Relaxed structures from a DFT study of CH4 adsorbed on Mo(111)

They can include metastable forms and reference structures, such as a clean host or a free molecule. Learned potentials proposed many of the starting structures, and made any amorphous part.

A slab (CH4Mo84), relaxed in rev-vdW-DF2 with the first 42 atoms held:
89
Lattice="11.7814 0 0 -5.8907 10.203 0 0 0 27.5" pbc="T T F"
Mo 9.257 0.486 6
Mo 1.683 1.943 6
Mo 5.891 3.401 6
Mo -1.683 4.859 6
Mo 2.525 6.316 6
Mo 6.732 7.774 6
Mo -0.841 9.231 6
Mo 6.732 0.972 6.909
Mo -0.841 2.429 6.909
Mo 3.366 3.887 6.909
Mo 7.574 5.344 6.909
Mo 0 6.802 6.909
Mo 4.208 8.26 6.909
Mo -3.366 9.717 6.909
Mo 0 0 7.818
Mo 4.208 1.458 7.818
Mo 8.415 2.915 7.818
Mo 0.842 4.373 7.818
Mo 5.049 5.83 7.818
Mo -2.525 7.288 7.818
Mo 1.683 8.745 7.818
Mo 9.257 0.486 8.727
Mo 1.683 1.943 8.727
Mo 5.891 3.401 8.727
Mo -1.683 4.859 8.727
Mo 2.525 6.316 8.727
Mo 6.732 7.774 8.727
Mo -0.841 9.231 8.727
Mo 6.732 0.972 9.636
Mo -0.841 2.429 9.636
Mo 3.366 3.887 9.636
Mo 7.574 5.344 9.636
Mo 0 6.802 9.636
Mo 4.208 8.26 9.636
Mo -3.366 9.717 9.636
Mo 0 0 10.545
Mo 4.208 1.458 10.545
Mo 8.415 2.915 10.545
Mo 0.842 4.373 10.545
Mo 5.049 5.83 10.545
Mo -2.525 7.288 10.545
Mo 1.683 8.745 10.545
Mo 9.257 0.487 11.466
Mo 1.684 1.945 11.466
Mo 5.892 3.401 11.466
Mo -1.683 4.859 11.466
Mo 2.524 6.317 11.465
Mo 6.734 7.776 11.464
Mo -0.841 9.232 11.466
Mo 6.73 0.967 12.403
Mo -0.843 2.424 12.403
Mo 3.366 3.884 12.405
Mo 7.57 5.34 12.401
Mo -0.002 6.798 12.403
Mo 4.207 8.253 12.401
Mo -3.368 9.713 12.402
Mo 4.202 1.458 13.287
Mo 8.411 2.916 13.287
Mo 0.838 4.372 13.287
Mo 5.045 5.83 13.269
Mo -2.529 7.286 13.287
Mo 1.68 8.745 13.288
Mo 5.884 10.201 13.287
Mo 9.249 0.485 14.303
Mo 1.675 1.941 14.302
Mo 5.882 3.402 14.296
Mo -1.689 4.858 14.303
Mo 2.521 6.314 14.295
Mo 6.724 7.77 14.294
Mo -0.848 9.229 14.302
Mo 6.724 0.974 15.023
Mo -0.847 2.426 15.022
Mo 3.364 3.889 15.026
Mo 7.56 5.344 15.024
Mo 0 6.798 15.023
Mo 4.206 8.249 15.024
Mo -3.376 9.711 15.022
Mo 4.195 1.453 15.737
Mo 8.409 2.914 15.737
Mo 0.833 4.366 15.738
Mo -2.534 7.283 15.738
Mo 1.674 8.745 15.738
Mo 5.879 10.197 15.739
Mo 5.051 5.838 15.768
H 5.421 4.886 18.007
H 4.098 6.175 18.007
C 4.809 5.581 18.615
H 5.473 6.263 19.158
H 4.215 4.972 19.308

A slab (CH4Mo84), relaxed in rev-vdW-DF2 with the first 42 atoms held:
89
Lattice="11.7814 0 0 -5.8907 10.203 0 0 0 27.5" pbc="T T F"
Mo 9.257 0.486 6
Mo 1.683 1.943 6
Mo 5.891 3.401 6
Mo -1.683 4.859 6
Mo 2.525 6.316 6
Mo 6.732 7.774 6
Mo -0.841 9.231 6
Mo 6.732 0.972 6.909
Mo -0.841 2.429 6.909
Mo 3.366 3.887 6.909
Mo 7.574 5.344 6.909
Mo 0 6.802 6.909
Mo 4.208 8.26 6.909
Mo -3.366 9.717 6.909
Mo 0 0 7.818
Mo 4.208 1.458 7.818
Mo 8.415 2.915 7.818
Mo 0.842 4.373 7.818
Mo 5.049 5.83 7.818
Mo -2.525 7.288 7.818
Mo 1.683 8.745 7.818
Mo 9.257 0.486 8.727
Mo 1.683 1.943 8.727
Mo 5.891 3.401 8.727
Mo -1.683 4.859 8.727
Mo 2.525 6.316 8.727
Mo 6.732 7.774 8.727
Mo -0.841 9.231 8.727
Mo 6.732 0.972 9.636
Mo -0.841 2.429 9.636
Mo 3.366 3.887 9.636
Mo 7.574 5.344 9.636
Mo 0 6.802 9.636
Mo 4.208 8.26 9.636
Mo -3.366 9.717 9.636
Mo 0 0 10.545
Mo 4.208 1.458 10.545
Mo 8.415 2.915 10.545
Mo 0.842 4.373 10.545
Mo 5.049 5.83 10.545
Mo -2.525 7.288 10.545
Mo 1.683 8.745 10.545
Mo 9.259 0.488 11.464
Mo 1.683 1.944 11.466
Mo 5.891 3.402 11.466
Mo -1.683 4.86 11.466
Mo 2.526 6.316 11.466
Mo 6.733 7.774 11.466
Mo -0.842 9.232 11.465
Mo 6.731 0.965 12.401
Mo -0.843 2.425 12.402
Mo 3.364 3.882 12.403
Mo 7.572 5.339 12.403
Mo 0 6.799 12.405
Mo 4.204 8.255 12.401
Mo -3.368 9.713 12.403
Mo 4.205 1.457 13.288
Mo 8.409 2.913 13.287
Mo 0.836 4.373 13.287
Mo 5.044 5.831 13.287
Mo -2.528 7.287 13.287
Mo 1.679 8.745 13.27
Mo 5.886 10.201 13.287
Mo 9.249 0.482 14.294
Mo 1.676 1.941 14.302
Mo 5.883 3.4 14.303
Mo -1.691 4.856 14.302
Mo 2.516 6.317 14.296
Mo 6.726 7.773 14.303
Mo -0.845 9.229 14.295
Mo 6.73 0.961 15.024
Mo -0.851 2.423 15.022
Mo 3.357 3.889 15.023
Mo 7.568 5.34 15.022
Mo -0.002 6.803 15.025
Mo 4.194 8.259 15.024
Mo -3.366 9.713 15.023
Mo 4.199 1.456 15.738
Mo 8.403 2.909 15.739
Mo 0.828 4.367 15.737
Mo 5.043 5.829 15.737
Mo -2.533 7.281 15.738
Mo 5.882 10.198 15.738
Mo 1.686 8.754 15.768
H 2.054 7.782 17.996
H 0.728 9.069 18.008
C 1.436 8.467 18.61
H 2.096 9.142 19.167
H 0.84 7.847 19.291

A slab (CH4Mo84), relaxed in rev-vdW-DF2 with the first 42 atoms held:
89
Lattice="11.7814 0 0 -5.8907 10.203 0 0 0 27.5" pbc="T T F"
Mo 9.257 0.486 6
Mo 1.683 1.943 6
Mo 5.891 3.401 6
Mo -1.683 4.859 6
Mo 2.525 6.316 6
Mo 6.732 7.774 6
Mo -0.841 9.231 6
Mo 6.732 0.972 6.909
Mo -0.841 2.429 6.909
Mo 3.366 3.887 6.909
Mo 7.574 5.344 6.909
Mo 0 6.802 6.909
Mo 4.208 8.26 6.909
Mo -3.366 9.717 6.909
Mo 0 0 7.818
Mo 4.208 1.458 7.818
Mo 8.415 2.915 7.818
Mo 0.842 4.373 7.818
Mo 5.049 5.83 7.818
Mo -2.525 7.288 7.818
Mo 1.683 8.745 7.818
Mo 9.257 0.486 8.727
Mo 1.683 1.943 8.727
Mo 5.891 3.401 8.727
Mo -1.683 4.859 8.727
Mo 2.525 6.316 8.727
Mo 6.732 7.774 8.727
Mo -0.841 9.231 8.727
Mo 6.732 0.972 9.636
Mo -0.841 2.429 9.636
Mo 3.366 3.887 9.636
Mo 7.574 5.344 9.636
Mo 0 6.802 9.636
Mo 4.208 8.26 9.636
Mo -3.366 9.717 9.636
Mo 0 0 10.545
Mo 4.208 1.458 10.545
Mo 8.415 2.915 10.545
Mo 0.842 4.373 10.545
Mo 5.049 5.83 10.545
Mo -2.525 7.288 10.545
Mo 1.683 8.745 10.545
Mo 9.257 0.487 11.465
Mo 1.683 1.944 11.466
Mo 5.891 3.402 11.466
Mo -1.682 4.858 11.466
Mo 2.525 6.317 11.466
Mo 6.731 7.775 11.465
Mo -0.84 9.233 11.464
Mo 6.731 0.968 12.402
Mo -0.843 2.424 12.403
Mo 3.364 3.882 12.403
Mo 7.574 5.342 12.405
Mo -0.004 6.798 12.401
Mo 4.206 8.255 12.403
Mo -3.367 9.71 12.401
Mo 11.778 -0.001 13.288
Mo 4.201 1.455 13.287
Mo 8.409 2.915 13.287
Mo 0.837 4.373 13.287
Mo 5.046 5.83 13.287
Mo -2.529 7.288 13.27
Mo 1.679 8.743 13.287
Mo 9.25 0.483 14.302
Mo 1.675 1.942 14.303
Mo 5.882 3.398 14.301
Mo -1.691 4.859 14.296
Mo 2.518 6.315 14.303
Mo 6.729 7.771 14.295
Mo -0.849 9.227 14.294
Mo 6.722 0.965 15.022
Mo -0.85 2.432 15.023
Mo 3.36 3.883 15.022
Mo 7.571 5.345 15.025
Mo -0.014 6.801 15.024
Mo 4.207 8.256 15.023
Mo -3.368 9.706 15.024
Mo 4.196 1.451 15.739
Mo 8.402 2.909 15.737
Mo 0.835 4.371 15.737
Mo 5.04 5.823 15.738
Mo 1.674 8.74 15.738
Mo 5.882 10.202 15.738
Mo -2.522 7.298 15.769
H -2.133 6.314 17.982
H -3.515 7.54 18.004
C -2.785 6.96 18.602
H -2.16 7.653 19.176
H -3.359 6.302 19.267

A slab (CH4Mo84), relaxed in rev-vdW-DF2 with the first 42 atoms held:
89
Lattice="11.7814 0 0 -5.8907 10.203 0 0 0 27.5" pbc="T T F"
Mo 9.257 0.486 6
Mo 1.683 1.943 6
Mo 5.891 3.401 6
Mo -1.683 4.859 6
Mo 2.525 6.316 6
Mo 6.732 7.774 6
Mo -0.841 9.231 6
Mo 6.732 0.972 6.909
Mo -0.841 2.429 6.909
Mo 3.366 3.887 6.909
Mo 7.574 5.344 6.909
Mo 0 6.802 6.909
Mo 4.208 8.26 6.909
Mo -3.366 9.717 6.909
Mo 0 0 7.818
Mo 4.208 1.458 7.818
Mo 8.415 2.915 7.818
Mo 0.842 4.373 7.818
Mo 5.049 5.83 7.818
Mo -2.525 7.288 7.818
Mo 1.683 8.745 7.818
Mo 9.257 0.486 8.727
Mo 1.683 1.943 8.727
Mo 5.891 3.401 8.727
Mo -1.683 4.859 8.727
Mo 2.525 6.316 8.727
Mo 6.732 7.774 8.727
Mo -0.841 9.231 8.727
Mo 6.732 0.972 9.636
Mo -0.841 2.429 9.636
Mo 3.366 3.887 9.636
Mo 7.574 5.344 9.636
Mo 0 6.802 9.636
Mo 4.208 8.26 9.636
Mo -3.366 9.717 9.636
Mo 0 0 10.545
Mo 4.208 1.458 10.545
Mo 8.415 2.915 10.545
Mo 0.842 4.373 10.545
Mo 5.049 5.83 10.545
Mo -2.525 7.288 10.545
Mo 1.683 8.745 10.545
Mo 9.258 0.485 11.466
Mo 1.683 1.944 11.466
Mo 5.889 3.402 11.464
Mo -1.682 4.86 11.465
Mo 2.525 6.317 11.466
Mo 6.732 7.775 11.466
Mo -0.841 9.232 11.466
Mo 6.732 0.969 12.402
Mo -0.846 2.425 12.403
Mo 3.364 3.882 12.402
Mo 7.573 5.338 12.401
Mo -0.002 6.798 12.403
Mo 4.206 8.254 12.403
Mo -3.368 9.712 12.403
Mo 11.776 0 13.287
Mo 4.204 1.456 13.287
Mo 8.409 2.914 13.268
Mo 0.836 4.371 13.287
Mo 5.045 5.83 13.287
Mo -2.531 7.286 13.287
Mo 1.677 8.746 13.287
Mo 9.248 0.487 14.296
Mo 1.676 1.942 14.302
Mo 5.886 3.399 14.295
Mo -1.692 4.855 14.294
Mo 2.517 6.314 14.302
Mo 6.723 7.772 14.304
Mo -0.849 9.229 14.303
Mo 6.731 0.976 15.025
Mo -0.855 2.428 15.025
Mo 3.365 3.883 15.022
Mo 7.57 5.333 15.024
Mo -0.01 6.795 15.023
Mo 4.199 8.261 15.023
Mo -3.372 9.714 15.022
Mo 4.201 1.452 15.739
Mo 0.834 4.366 15.738
Mo 5.041 5.827 15.739
Mo -2.537 7.284 15.738
Mo 1.671 8.741 15.737
Mo 5.883 10.201 15.738
Mo 8.395 2.914 15.767
H 8.486 1.927 18.014
H 8.857 3.738 18.048
C 8.647 2.826 18.641
H 7.747 2.999 19.242
H 9.519 2.635 19.278

A slab (CH4Mo84), relaxed in rev-vdW-DF2 with the first 42 atoms held:
89
Lattice="11.7814 0 0 -5.8907 10.203 0 0 0 27.5" pbc="T T F"
Mo 9.257 0.486 6
Mo 1.683 1.943 6
Mo 5.891 3.401 6
Mo -1.683 4.859 6
Mo 2.525 6.316 6
Mo 6.732 7.774 6
Mo -0.841 9.231 6
Mo 6.732 0.972 6.909
Mo -0.841 2.429 6.909
Mo 3.366 3.887 6.909
Mo 7.574 5.344 6.909
Mo 0 6.802 6.909
Mo 4.208 8.26 6.909
Mo -3.366 9.717 6.909
Mo 0 0 7.818
Mo 4.208 1.458 7.818
Mo 8.415 2.915 7.818
Mo 0.842 4.373 7.818
Mo 5.049 5.83 7.818
Mo -2.525 7.288 7.818
Mo 1.683 8.745 7.818
Mo 9.257 0.486 8.727
Mo 1.683 1.943 8.727
Mo 5.891 3.401 8.727
Mo -1.683 4.859 8.727
Mo 2.525 6.316 8.727
Mo 6.732 7.774 8.727
Mo -0.841 9.231 8.727
Mo 6.732 0.972 9.636
Mo -0.841 2.429 9.636
Mo 3.366 3.887 9.636
Mo 7.574 5.344 9.636
Mo 0 6.802 9.636
Mo 4.208 8.26 9.636
Mo -3.366 9.717 9.636
Mo 0 0 10.545
Mo 4.208 1.458 10.545
Mo 8.415 2.915 10.545
Mo 0.842 4.373 10.545
Mo 5.049 5.83 10.545
Mo -2.525 7.288 10.545
Mo 1.683 8.745 10.545
Mo 9.257 0.487 11.466
Mo 1.682 1.944 11.465
Mo 5.892 3.403 11.465
Mo -1.683 4.859 11.466
Mo 2.525 6.317 11.466
Mo 6.733 7.775 11.466
Mo -0.84 9.23 11.465
Mo 6.728 0.968 12.401
Mo -0.843 2.425 12.403
Mo 3.366 3.88 12.404
Mo 7.572 5.34 12.403
Mo -0.002 6.797 12.402
Mo 4.206 8.255 12.403
Mo -3.366 9.714 12.402
Mo 4.203 1.456 13.269
Mo 8.41 2.913 13.287
Mo 0.838 4.372 13.287
Mo 5.043 5.829 13.287
Mo -2.531 7.288 13.287
Mo 1.678 8.746 13.287
Mo 5.888 10.202 13.287
Mo 9.25 0.484 14.303
Mo 1.679 1.941 14.295
Mo 5.882 3.396 14.295
Mo -1.691 4.857 14.302
Mo 2.517 6.315 14.303
Mo 6.725 7.771 14.303
Mo -0.85 9.231 14.296
Mo 6.718 0.97 15.024
Mo -0.842 2.426 15.023
Mo 3.362 3.878 15.024
Mo 7.564 5.338 15.023
Mo -0.008 6.804 15.022
Mo 4.201 8.257 15.022
Mo -3.366 9.72 15.025
Mo 8.408 2.909 15.737
Mo 0.833 4.372 15.738
Mo 5.037 5.827 15.738
Mo -2.536 7.285 15.739
Mo 1.674 8.745 15.738
Mo 5.882 10.196 15.738
Mo 4.204 1.44 15.767
H 3.207 1.431 18.011
H 4.91 2.147 18.027
C 4.073 1.742 18.627
H 4.43 0.877 19.198
H 3.729 2.542 19.295
